Relaxed structures: P-3m1 ZrSe2(0001) on P63/mmc MoS2(0001)

3 cells of ZrSe2(0001) on 4 of MoS2(0001), with [01-10] along [11-20]; the film is strained by −3.4% and −3.4% in the plane and +3.4% along its normal. The learned potential PET-MAD placed the film on the substrate, for up to three pairs of terminations. DFT then relaxed up to 6 Å on each side of the interface, with the rest of the substrate held and the rest of the film rigid, and the same atoms of each slab alone.

The strained slab of P-3m1 ZrSe2(0001) alone (24 Se and 12 Zr atoms), relaxed in r2SCAN+rVV10:
36
Lattice="6.3495 0 0 -3.1748 5.4989 0 0 0 35.84" pbc="T T F"
Se 2.704 0.539 6.833
Se -0.471 2.372 6.833
Se 2.705 4.204 6.832
Zr 0.585 0.531 8.455
Zr 3.76 2.364 8.459
Zr 0.586 4.197 8.456
Se 4.824 0.54 10.075
Se 1.648 2.375 10.076
Se -1.525 4.208 10.074
Se 2.709 0.522 13.089
Se -0.466 2.355 13.089
Se 2.709 4.188 13.089
Zr 0.595 0.523 14.718
Zr 3.77 2.356 14.718
Zr 0.595 4.189 14.718
Se 4.826 0.523 16.346
Se 1.651 2.356 16.346
Se -1.524 4.189 16.346
Se 2.709 0.522 19.494
Se -0.466 2.355 19.494
Se 2.709 4.188 19.494
Zr 0.595 0.523 21.123
Zr 3.77 2.356 21.123
Zr 0.595 4.189 21.123
Se 4.826 0.523 22.752
Se 1.651 2.356 22.752
Se -1.524 4.189 22.752
Se 2.706 0.524 25.766
Se -0.469 2.357 25.766
Se 2.706 4.19 25.766
Zr 0.59 0.515 27.385
Zr 3.764 2.348 27.385
Zr 0.59 4.181 27.385
Se 4.823 0.524 29.008
Se 1.648 2.357 29.008
Se -1.526 4.19 29.008
